Relaxed surfaces of ThPt4Si (P6/mmm)

Miller indices refer to the conventional cell with roughly a = 5.5 Å, c = 8.0 Å. A slab's termination, or an adsorbate's site, needn't be the most stable one. Unless it was free, the lattice is the bulk crystal's, which may come from another functional.

A (10-11) slab (48 Pt, 12 Si and 12 Th atoms), relaxed in PBEsol with the first 26 atoms held:
72
Lattice="9.8494 0 0 -3.0193 10.4803 0 0 0 27.8981" pbc="T T F"
Th 6.83 1.968 11.903
Th 5.321 7.208 11.903
Si 1.905 0.549 12.585
Si 0.396 5.789 12.585
Pt 3.432 2.408 12.818
Pt 2.678 5.028 12.818
Pt 1.923 7.648 12.818
Pt 1.168 10.268 12.818
Pt 7.963 5.132 13.034
Pt 6.454 10.372 13.034
Pt 5.321 4.37 13.267
Pt 3.811 9.61 13.267
Th 0.396 2.952 13.949
Th -1.114 8.192 13.949
Pt 5.321 1.533 14.631
Pt 3.811 6.773 14.631
Pt 2.678 0.771 14.864
Pt 1.168 6.012 14.864
Pt 7.963 0.875 15.08
Pt 7.209 3.496 15.08
Pt 6.454 6.116 15.08
Pt 5.699 8.736 15.08
Si 0.396 0.114 15.313
Si -1.114 5.354 15.313
Th 3.811 3.935 15.995
Th 2.301 9.176 15.995
Si 2.05 9.144 8.234
Si 3.594 3.855 8.313
Th 6.557 10.395 8.416
Pt 6.443 0.502 8.808
Pt 4.174 8.25 8.775
Pt 5.706 2.942 8.921
Pt 1.497 2.965 8.911
Pt 4.83 5.797 8.92
Pt -0.192 8.815 8.888
Pt 8.338 2.367 9.201
Pt 6.771 7.666 9.21
Th 3.628 1.049 9.754
Th 2.084 6.288 9.795
Pt 6.828 4.821 10.549
Pt 2.595 9.226 10.736
Pt 5.177 10.004 10.73
Pt 4.164 4.056 10.795
Pt 0.374 1.54 11
Pt -0.345 4.153 10.973
Pt -1.124 6.788 10.978
Pt -1.9 9.387 10.985
Si 1.906 3.397 11.195
Si 0.364 8.616 11.194
Si 8.767 2.527 16.704
Si 7.226 7.746 16.703
Pt 1.182 1.756 16.913
Pt 0.406 4.355 16.92
Pt -0.373 6.99 16.925
Pt -1.092 9.603 16.898
Pt 4.968 7.087 17.104
Pt 3.955 1.139 17.168
Pt 6.536 1.917 17.162
Pt 2.303 6.323 17.349
Th 7.048 4.855 18.104
Th 5.504 10.095 18.144
Pt 2.36 3.477 18.688
Pt 0.793 8.776 18.697
Pt -0.526 2.328 19.01
Pt 4.301 5.346 18.979
Pt -2.215 8.178 18.987
Pt 3.425 8.202 18.977
Pt 5.708 0.161 19.09
Pt 4.957 2.894 19.123
Th 2.575 0.748 19.482
Si 5.537 7.288 19.585
Si 7.082 2 19.664

A (10-11) slab (24 Pt, 6 Si and 6 Th atoms), relaxed in PBEsol with the first 12 atoms held:
36
Lattice="5.4533 0 0 2.7266 9.4645 0 0 0 27.216" pbc="T T F"
Th 5.453 7.108 11.903
Si 5.453 1.983 12.585
Pt 1.363 3.965 12.818
Pt 4.09 3.965 12.818
Pt 2.727 9.073 13.034
Pt 2.727 6.322 13.267
Th 2.727 1.197 13.949
Pt 5.453 5.537 14.631
Pt 5.453 2.786 14.864
Pt 4.09 7.895 15.08
Pt 6.817 7.895 15.08
Si 5.453 0.412 15.313
Si 2.736 4.508 8.264
Th 8.022 9.25 8.382
Pt 4.144 6.335 8.813
Pt 6.713 6.334 8.816
Pt 3.019 2.229 8.874
Pt 5.356 8.712 9.091
Th 5.432 3.793 9.768
Pt 2.713 5.076 10.736
Pt 2.715 7.79 10.683
Pt 1.245 0.895 10.828
Pt 3.982 0.729 11.035
Si 2.702 2.749 11.186
Th 2.727 4.87 15.849
Si 5.451 9.023 16.691
Pt 1.36 1.533 16.938
Pt 4.078 1.536 16.928
Pt 5.449 6.647 17.087
Pt 5.448 3.842 17.646
Pt 2.721 3.537 18.177
Th 2.724 8.152 18.189
Pt 2.723 0.062 18.951
Pt 4.003 5.702 19.109
Pt 6.895 5.703 19.108
Si 5.45 7.393 19.788

A (11-22) slab (40 Pt, 10 Si and 10 Th atoms), relaxed in PBEsol with the first 24 atoms held:
60
Lattice="9.4453 0 0 0 9.8494 0 0 0 26.0777" pbc="T T F"
Pt 4.723 1.923 11.216
Pt 0 7.209 11.456
Pt 2.361 1.168 12.351
Pt 7.084 1.168 12.351
Th 0 3.811 12.471
Pt 3.148 3.811 12.471
Pt 6.297 3.811 12.471
Si 1.574 8.736 12.471
Th 4.723 8.736 12.471
Si 7.871 8.736 12.471
Pt 2.361 6.454 12.591
Pt 7.084 6.454 12.591
Pt 0 0.413 13.486
Pt 4.723 5.699 13.727
Pt 2.361 9.508 14.622
Pt 7.084 9.508 14.622
Pt 1.574 2.301 14.742
Th 4.723 2.301 14.742
Pt 7.871 2.301 14.742
Th 0 7.226 14.742
Si 3.148 7.226 14.742
Si 6.297 7.226 14.742
Pt 2.361 4.944 14.862
Pt 7.084 4.944 14.862
Si 1.661 2.192 7.672
Si 7.785 2.192 7.672
Pt 3.038 4.13 7.891
Pt 6.407 4.13 7.891
Th 4.723 1.925 7.974
Pt 2.122 9.776 8.13
Pt 7.324 9.776 8.13
Pt 3.261 6.692 8.162
Pt 6.184 6.692 8.162
Th 0 6.734 8.384
Pt 0 3.404 8.76
Pt 4.723 8.672 9.352
Th 0 0.589 10.033
Pt 2.339 2.676 10.091
Pt 7.106 2.676 10.091
Si 3.144 0.4 10.2
Si 6.302 0.4 10.2
Pt 1.561 5.259 10.186
Pt 7.885 5.259 10.186
Pt 2.243 8.007 10.25
Pt 7.202 8.007 10.25
Th 4.723 5.25 10.282
Pt 4.723 8.844 15.709
Pt 0 4.31 15.925
Th 0 0.925 16.748
Th 4.723 5.414 16.94
Pt 2.529 7.796 16.912
Pt 6.917 7.796 16.912
Pt 2.855 0.778 16.994
Pt 6.59 0.778 16.994
Pt 2.346 3.43 17.123
Pt 7.1 3.43 17.123
Si 1.576 5.612 17.284
Si 7.87 5.612 17.284
Pt 4.723 2.59 17.576
Pt 0 7.385 17.551

A (11-21) slab (32 Pt, 8 Si and 8 Th atoms), relaxed in PBEsol with the first 18 atoms held:
48
Lattice="9.4453 0 0 4.7227 8.6433 0 0 0 25.3912" pbc="T T F"
Pt 7.084 4.341 10.976
Pt 11.807 4.341 10.976
Pt 4.723 0.431 11.113
Si 3.148 2.171 11.691
Si 6.297 2.171 11.691
Th 9.445 2.171 11.691
Pt 4.723 3.911 12.27
Pt 2.361 0.001 12.406
Pt 7.084 0.001 12.406
Pt 6.297 6.063 12.985
Th 9.445 6.063 12.985
Pt 12.594 6.063 12.985
Pt 2.361 3.481 13.563
Pt 7.084 3.481 13.563
Pt 4.723 8.215 13.7
Si 1.574 1.311 14.279
Th 4.723 1.311 14.279
Si 7.871 1.311 14.279
Pt 6.106 7.758 8.232
Pt 12.785 7.758 8.232
Th 9.445 7.691 8.397
Pt 6.748 5.253 8.458
Pt 12.142 5.253 8.458
Si 7.837 3.2 8.821
Si 11.053 3.2 8.821
Pt 9.445 1.432 8.884
Th 4.723 3.331 9.093
Pt 2.624 1.118 9.54
Pt 6.822 1.118 9.54
Pt 9.445 4.769 9.782
Pt 7.825 6.92 10.477
Pt 11.066 6.92 10.477
Th 4.723 6.929 10.552
Pt 9.445 3.134 14.833
Pt 7.045 7.816 15.048
Pt 11.845 7.816 15.048
Th 4.723 5.364 15.432
Pt 7.716 5.205 15.578
Pt 11.175 5.205 15.578
Pt 9.445 7.259 15.992
Pt 2.321 2.467 16.196
Pt 7.124 2.467 16.196
Th 9.445 0.761 16.913
Si 3.129 0.112 17.139
Si 6.316 0.112 17.139
Pt 4.723 1.888 17.057
Pt 6.094 7.132 17.533
Pt 12.796 7.132 17.533

A (0001) slab (16 Pt, 4 Si and 4 Th atoms), relaxed in PBEsol with the first 9 atoms held:
24
Lattice="5.4533 0 0 -2.7266 4.7227 0 0 0 29.7567" pbc="T T F"
Th 0 0 11.911
Si 2.727 1.574 11.911
Si 0 3.148 11.911
Pt 2.727 0 13.745
Pt -1.363 2.361 13.745
Pt 1.363 2.361 13.745
Th 0 0 16.012
Pt 2.727 1.574 16.012
Pt 0 3.148 16.012
Pt 2.727 1.574 7.777
Pt 0 3.148 7.777
Th 0 0 8.061
Pt 2.727 0 10.083
Pt -1.363 2.361 10.083
Pt 1.363 2.361 10.083
Pt 2.727 0 18.282
Pt -1.363 2.361 18.282
Pt 1.363 2.361 18.282
Si 2.727 1.574 20.072
Si 0 3.148 20.072
Th 0 0 20.365
Pt 2.727 0 21.872
Pt -1.363 2.361 21.872
Pt 1.363 2.361 21.872

A (10-12) slab (32 Pt, 8 Si and 8 Th atoms), relaxed in PBEsol with the first 18 atoms held:
48
Lattice="5.4533 0 0 0 12.5095 0 0 0 27.6784" pbc="T T F"
Pt 1.363 2.108 12.127
Pt 4.09 2.108 12.127
Th 0 5.378 12.291
Th 2.727 11.632 12.291
Pt 1.363 8.647 12.455
Pt 4.09 8.647 12.455
Pt 2.727 4.189 13.323
Si 0 10.444 13.323
Pt 0 0.325 13.675
Pt 2.727 6.864 14.003
Pt 0 3.001 14.355
Si 2.727 9.255 14.355
Pt 1.363 11.052 15.224
Pt 4.09 11.052 15.224
Th 2.727 1.812 15.387
Th 0 8.067 15.387
Pt 1.363 5.081 15.551
Pt 4.09 5.081 15.551
Pt 2.727 1.881 7.976
Si 2.727 4.194 7.963
Pt 0 9.868 8.419
Th 0 2.938 9.139
Pt 1.277 5.621 9.131
Pt 4.176 5.621 9.131
Pt 1.38 12.208 9.354
Pt 4.073 12.208 9.354
Th 2.727 8.859 9.466
Si 2.727 1.472 10.236
Pt 0 7.733 10.183
Pt 2.727 3.867 10.567
Pt 0 10.495 10.966
Si 0 0.392 11.19
Pt 2.727 6.549 11.256
Pt 0 0.641 16.423
Si 2.727 6.798 16.489
Pt 2.727 9.204 16.713
Pt 0 3.323 17.111
Si 0 5.717 17.443
Pt 2.727 11.967 17.495
Th 0 10.84 18.213
Pt 1.346 7.491 18.325
Pt 4.107 7.491 18.325
Pt 1.449 1.568 18.548
Pt 4.004 1.568 18.548
Th 2.727 4.252 18.539
Pt 2.727 9.831 19.259
Si 0 2.996 19.715
Pt 0 5.309 19.702

A (11-20) slab (32 Pt, 8 Si and 8 Th atoms), relaxed in PBEsol with the first 20 atoms held:
48
Lattice="8.202 0 0 0 9.4453 0 0 0 26.5265" pbc="T T F"
Th 0 0 11.9
Th 4.101 0 11.9
Pt 0 3.148 11.9
Si 4.101 3.148 11.9
Pt 2.267 4.723 11.9
Pt 5.935 4.723 11.9
Pt 0 6.297 11.9
Si 4.101 6.297 11.9
Pt 2.267 2.361 13.263
Pt 5.935 2.361 13.263
Pt 2.267 7.084 13.263
Pt 5.935 7.084 13.263
Pt 2.267 0 14.627
Pt 5.935 0 14.627
Pt 0 1.574 14.627
Si 4.101 1.574 14.627
Th 0 4.723 14.627
Th 4.101 4.723 14.627
Pt 0 7.871 14.627
Si 4.101 7.871 14.627
Pt 2.251 2.922 8.055
Pt 5.951 6.524 8.055
Si 4.035 1.501 8.886
Si 4.167 7.944 8.886
Th 4.101 4.723 9.027
Pt 5.946 0.091 9.417
Pt 8.189 1.605 9.398
Pt 0.013 7.84 9.398
Pt 2.256 9.355 9.417
Th 0 4.723 9.491
Pt 5.808 2.617 10.214
Pt 2.394 6.829 10.214
Pt 2.328 2.265 10.602
Pt 5.874 7.18 10.602
Pt 5.874 2.458 15.924
Pt 2.328 6.988 15.924
Pt 2.394 2.106 16.312
Pt 5.808 7.339 16.312
Th 0 0 17.035
Pt 0.013 3.117 17.129
Pt 2.256 4.632 17.11
Pt 5.946 4.813 17.11
Pt 8.189 6.328 17.129
Th 4.101 0 17.499
Si 4.167 3.222 17.64
Si 4.035 6.224 17.64
Pt 5.951 1.801 18.472
Pt 2.251 7.644 18.472

A (11-23) slab (48 Pt, 12 Si and 12 Th atoms), relaxed in PBEsol with the first 28 atoms held:
72
Lattice="9.4453 0 0 4.7227 11.5838 0 0 0 26.8742" pbc="T T F"
Pt 9.445 9.338 11.342
Pt 3.148 5.808 11.671
Pt 6.297 5.808 11.671
Th 9.445 5.808 11.671
Pt 9.445 2.277 12.001
Pt 7.084 8.376 12.307
Pt 11.807 8.376 12.307
Th 4.723 10.637 12.637
Si 7.871 10.637 12.637
Si 11.02 10.637 12.637
Pt 2.361 1.314 12.966
Pt 7.084 1.314 12.966
Pt 4.723 7.413 13.272
Th 4.723 3.882 13.602
Pt 7.871 3.882 13.602
Pt 11.02 3.882 13.602
Pt 4.723 0.351 13.931
Pt 7.084 6.45 14.238
Pt 11.807 6.45 14.238
Si 6.297 8.711 14.567
Th 9.445 8.711 14.567
Si 12.594 8.711 14.567
Pt 7.084 10.972 14.897
Pt 11.807 10.972 14.897
Pt 9.445 5.488 15.203
Pt 3.148 1.957 15.532
Pt 6.297 1.957 15.532
Th 9.445 1.957 15.532
Pt 6.084 9.308 8.152
Pt 12.807 9.308 8.152
Si 3.469 3.2 8.298
Si 5.976 3.2 8.298
Th 9.445 9.523 8.394
Pt 2.779 0.989 8.616
Pt 6.666 0.989 8.616
Pt 9.445 5.93 8.655
Th 9.445 3.225 8.905
Pt 2.404 5.11 9.107
Pt 7.041 5.11 9.107
Pt 4.723 11.149 9.595
Pt 7.747 7.682 9.688
Pt 11.144 7.682 9.688
Th 4.723 7.468 9.761
Pt 4.723 4.101 10.25
Pt 7.21 10.403 10.331
Pt 11.681 10.403 10.331
Si 1.548 1.034 10.631
Si 7.897 1.034 10.631
Th 4.723 1.179 10.714
Pt 2.32 3.267 11.044
Pt 7.126 3.267 11.044
Pt 4.723 10.036 15.874
Pt 2.33 4.492 16.164
Pt 7.115 4.492 16.164
Si 7.877 6.739 16.478
Si 11.013 6.739 16.478
Th 4.723 6.718 16.7
Pt 7.089 8.99 16.838
Pt 11.801 8.99 16.838
Pt 4.723 3.701 16.967
Th 4.723 0.268 17.255
Pt 1.831 0.055 17.458
Pt 7.614 0.055 17.458
Pt 9.445 8.019 17.705
Pt 2.441 2.59 18.095
Pt 7.004 2.59 18.095
Th 9.445 4.531 18.295
Pt 9.445 1.757 18.387
Pt 7.037 6.611 18.608
Pt 11.854 6.611 18.608
Si 3.443 4.533 18.904
Si 6.002 4.533 18.904

A (20-23) slab (48 Pt, 12 Si and 12 Th atoms), relaxed in PBEsol with the first 33 atoms held:
72
Lattice="5.4533 0 0 2.7266 21.6754 0 0 0 26.9524" pbc="T T F"
Pt 1.363 6.38 11.384
Pt 4.09 6.38 11.384
Pt 5.453 17.217 11.384
Si 5.453 19.634 11.391
Th 2.727 3.12 11.689
Si 2.727 8.282 11.987
Pt 2.727 10.699 11.994
Pt 4.09 21.536 11.994
Pt 6.817 21.536 11.994
Pt 2.727 13.444 12.285
Th 2.727 18.605 12.583
Pt 5.453 2.091 12.881
Pt 5.453 4.836 13.171
Si 5.453 7.253 13.178
Pt 4.09 15.674 13.171
Pt 6.817 15.674 13.171
Th 5.453 12.415 13.476
Pt 1.363 9.155 13.781
Pt 4.09 9.155 13.781
Si 5.453 17.576 13.774
Pt 5.453 19.993 13.781
Pt 2.727 1.062 14.072
Th 2.727 6.224 14.37
Pt 2.727 11.386 14.668
Pt 1.363 3.293 14.958
Pt 4.09 3.293 14.958
Pt 2.727 14.131 14.958
Si 2.727 16.547 14.965
Th 5.453 0.033 15.263
Si 5.453 5.195 15.561
Pt 5.453 7.612 15.568
Pt 4.09 18.449 15.568
Pt 6.817 18.449 15.568
Si 5.453 1.272 7.561
Pt 2.727 20.669 7.915
Pt 1.453 2.813 8.548
Pt 4.001 2.813 8.548
Th 2.727 0.214 8.935
Pt 5.453 16.283 8.963
Si 2.727 10.544 9.413
Pt 2.727 4.93 9.545
Pt 4.075 18.75 9.623
Pt 6.832 18.75 9.623
Pt 2.727 8.234 9.677
Pt 5.453 1.37 10.233
Th 2.727 15.445 10.175
Si 2.727 20.638 10.212
Pt 4.178 12.172 10.295
Pt 6.728 12.172 10.295
Pt 5.453 4.16 10.468
Th 5.453 9.497 10.719
Pt 5.453 14.409 11.04
Pt 5.453 10.44 15.891
Th 5.453 15.265 16.201
Pt 5.453 20.804 16.312
Si 2.727 4.217 16.73
Pt 4.169 12.656 16.694
Pt 6.737 12.656 16.694
Pt 2.727 1.81 16.774
Th 2.727 9.387 16.765
Pt 1.377 6.086 17.334
Pt 4.076 6.086 17.334
Pt 2.727 16.675 17.325
Si 2.727 14.341 17.521
Pt 2.727 19.56 17.736
Th 5.453 2.916 18
Pt 5.453 8.567 17.979
Th 5.453 18.941 18.3
Pt 1.28 0.185 18.38
Pt 4.173 0.185 18.38
Pt 2.727 4.073 19.02
Si 2.727 1.773 19.368
